Relaxed surfaces of Sc5AlSe4 (I4/m)

Miller indices refer to the conventional cell with roughly a = 8.7 Å, c = 5.5 Å. A slab's termination, or an adsorbate's site, needn't be the most stable one. Unless it was free, the lattice is the bulk crystal's, which may come from another functional.

A (310) slab (4 Al, 20 Sc and 16 Se atoms), relaxed in r2SCAN:
40
Lattice="5.4919 0 0 2.7459 13.7814 0 0 0 23.2544" pbc="T T F"
Al 5.492 5.48 7.197
Se 2.746 13.748 7.32
Se 2.746 2.725 7.411
Se 2.746 8.323 7.391
Se 5.493 11.007 7.359
Sc 2.746 5.5 7.647
Sc 2.746 0.014 7.726
Sc 5.491 2.746 7.734
Sc 5.492 8.208 7.679
Sc 2.747 11.018 7.763
Sc 5.492 5.497 10.016
Sc 2.746 2.726 10.215
Sc 2.745 8.26 10.176
Sc 5.492 11.08 10.204
Sc 2.746 13.769 10.203
Al 2.746 0.005 10.347
Se 2.746 5.498 10.297
Se 5.491 8.285 10.297
Se 2.746 10.987 10.337
Se 5.492 2.769 10.398
Se 5.492 5.5 12.856
Al 2.746 8.264 12.908
Se 5.492 11.064 12.918
Se 2.746 2.771 12.958
Sc 2.746 5.543 13.04
Sc 2.746 10.971 13.05
Se 2.746 13.765 12.957
Sc 2.746 0.009 13.078
Sc 5.492 8.282 13.052
Sc 5.491 2.771 13.239
Sc 5.492 5.523 15.521
Sc 2.746 8.255 15.528
Sc 5.491 11.032 15.491
Sc 5.492 0.061 15.576
Sc 2.746 2.769 15.607
Se 2.746 5.544 15.843
Se 5.492 8.302 15.934
Se 2.745 11.043 15.895
Se 5.492 13.727 15.863
Al 5.492 2.789 16.057

A (001) slab (4 Al, 20 Sc and 16 Se atoms), relaxed in r2SCAN:
40
Lattice="8.7162 0 0 0 8.7162 0 0 0 23.1378" pbc="T T F"
Al 4.358 4.358 7.11
Se 6.098 0.852 7.342
Se 0.852 2.618 7.342
Se 7.864 6.098 7.342
Se 2.618 7.864 7.342
Sc 3.498 1.785 7.624
Sc 6.932 3.498 7.624
Sc 1.785 5.218 7.624
Sc 5.218 6.932 7.624
Sc 0 0 7.736
Sc 4.358 4.358 10.007
Sc 6.143 0.848 10.16
Se 3.508 1.731 10.24
Sc 0.848 2.573 10.16
Se 6.985 3.508 10.24
Se 1.731 5.208 10.24
Sc 7.868 6.143 10.16
Se 5.208 6.985 10.24
Sc 2.573 7.868 10.16
Al 0 0 10.365
Al 4.358 4.358 12.773
Se 6.089 0.85 12.898
Se 0.85 2.627 12.898
Se 7.866 6.089 12.898
Se 2.627 7.866 12.898
Sc 3.51 1.785 12.977
Sc 6.931 3.51 12.977
Sc 1.785 5.206 12.977
Sc 5.206 6.931 12.977
Sc 0 0 13.131
Sc 4.358 4.358 15.402
Sc 6.143 0.86 15.514
Sc 0.86 2.573 15.514
Sc 7.856 6.143 15.514
Sc 2.573 7.856 15.514
Se 3.506 1.74 15.796
Se 6.976 3.506 15.796
Se 1.74 5.21 15.796
Se 5.21 6.976 15.796
Al 0 0 16.027
